Relaxed structures: Lu2BiO2

Films of Lu2BiO2 with (101) faces were cut to different thicknesses. Each has the bulk's composition, and bare surfaces. Indices refer to the conventional cell of the ordered crystal (I4/mmm). The in-plane lattice was held at the bulk's, and all atoms relaxed.

Lu2BiO2 (I4/mmm), relaxed in r2SCAN+D3(BJ)-ATM:
{"group": "I4/mmm", "cell": {"a": 3.779, "c": 13.149}, "sites": [["Bi", "2a", 0, 0, 0], ["Lu", "4e", 0, 0, 0.3319], ["O", "4d", 0, 0.5, 0.25]]}

The (101) surface of Lu2BiO2 (I4/mmm), 3.6 Å film, relaxed in r2SCAN:
5
Lattice="3.7907 0 0 -1.8954 6.8766 0 0 0 15.4036" pbc="T T F"
O 0 2.293 6.678
Lu 1.895 1.34 6.99
Bi 1.895 5.827 7.702
Lu 0 3.438 8.414
O 1.895 2.485 8.726

The (101) surface of Lu2BiO2 (I4/mmm), 3.6 Å film, relaxed in PBEsol:
5
Lattice="3.7662 0 0 -1.8831 6.8181 0 0 0 15.4036" pbc="T T F"
O 0 2.28 6.676
Lu 1.883 1.329 6.987
Bi 1.883 5.778 7.702
Lu 0 3.409 8.417
O 1.883 2.457 8.727

The (101) surface of Lu2BiO2 (I4/mmm), 3.6 Å film, relaxed in r2SCAN+D3(BJ)-ATM:
5
Lattice="3.7791 0 0 -1.8896 6.841 0 0 0 15.4036" pbc="T T F"
O 0 2.292 6.674
Lu 1.89 1.335 6.981
Bi 1.89 5.797 7.702
Lu 0 3.418 8.423
O 1.89 2.461 8.73

The (101) surface of Lu2BiO2 (I4/mmm), 7.2 Å film, relaxed in r2SCAN:
10
Lattice="3.7907 0 0 -1.8954 6.8766 0 0 0 19.0233" pbc="T T F"
O 0 2.036 6.612
Lu 1.895 1.071 6.756
Bi 1.895 5.553 7.829
O 1.895 1.961 8.611
Lu 0 3.036 8.581
Lu 1.895 0.693 10.442
O 0 1.768 10.412
Bi 1.895 5.052 11.195
Lu 0 2.657 12.268
O 1.895 1.692 12.411

The (101) surface of Lu2BiO2 (I4/mmm), 7.2 Å film, relaxed in PBEsol:
10
Lattice="3.7662 0 0 -1.8831 6.8181 0 0 0 19.0233" pbc="T T F"
O 0 2.078 6.629
Lu 1.883 1.115 6.765
Bi 1.883 5.554 7.869
O 1.883 1.974 8.623
Lu 0 3.042 8.619
Lu 1.883 0.655 10.404
O 0 1.723 10.4
Bi 1.883 4.961 11.154
Lu 0 2.582 12.259
O 1.883 1.619 12.395

The (101) surface of Lu2BiO2 (I4/mmm), 7.2 Å film, relaxed in r2SCAN+D3(BJ)-ATM:
10
Lattice="3.7791 0 0 -1.8896 6.841 0 0 0 19.0233" pbc="T T F"
O 0 2.054 6.613
Lu 1.89 1.085 6.754
Bi 1.89 5.539 7.836
O 1.89 1.959 8.614
Lu 0 3.036 8.595
Lu 1.89 0.673 10.428
O 0 1.751 10.41
Bi 1.89 5.011 11.187
Lu 0 2.624 12.27
O 1.89 1.656 12.411

The (101) surface of Lu2BiO2 (I4/mmm), 10.9 Å film, relaxed in r2SCAN:
15
Lattice="3.7907 0 0 -1.8954 6.8766 0 0 0 22.643" pbc="T T F"
O 0 1.677 6.499
Lu 1.895 0.706 6.672
Bi 1.895 5.31 7.988
O 1.895 1.69 8.477
Lu 0 2.723 8.467
Lu 1.895 0.403 10.267
O 0 1.537 10.34
Bi 1.895 4.778 11.321
O 1.895 1.142 12.303
Lu 0 2.276 12.376
O 0 0.99 14.166
Lu 0 6.833 14.176
Bi 1.895 4.246 14.655
Lu 0 1.973 15.971
O 1.895 1.003 16.144

The (101) surface of Lu2BiO2 (I4/mmm), 10.9 Å film, relaxed in PBEsol:
15
Lattice="3.7662 0 0 -1.8831 6.8181 0 0 0 22.643" pbc="T T F"
O 0 1.78 6.538
Lu 1.883 0.813 6.692
Bi 1.883 5.356 8.014
O 1.883 1.755 8.51
Lu 0 2.781 8.533
Lu 1.883 0.418 10.252
O 0 1.544 10.352
Bi 1.883 4.737 11.321
O 1.883 1.112 12.291
Lu 0 2.239 12.391
O 0 0.901 14.133
Lu 0 6.693 14.11
Bi 1.883 4.118 14.629
Lu 0 1.844 15.951
O 1.883 0.876 16.105

The (101) surface of Lu2BiO2 (I4/mmm), 10.9 Å film, relaxed in r2SCAN+D3(BJ)-ATM:
15
Lattice="3.7791 0 0 -1.8896 6.841 0 0 0 22.643" pbc="T T F"
O 0 1.699 6.503
Lu 1.89 0.726 6.675
Bi 1.89 5.302 7.999
O 1.89 1.697 8.484
Lu 0 2.732 8.483
Lu 1.89 0.401 10.264
O 0 1.536 10.343
Bi 1.89 4.753 11.321
O 1.89 1.13 12.299
Lu 0 2.265 12.379
O 0 0.969 14.159
Lu 0 6.774 14.16
Bi 1.89 4.205 14.644
Lu 0 1.94 15.968
O 1.89 0.966 16.14
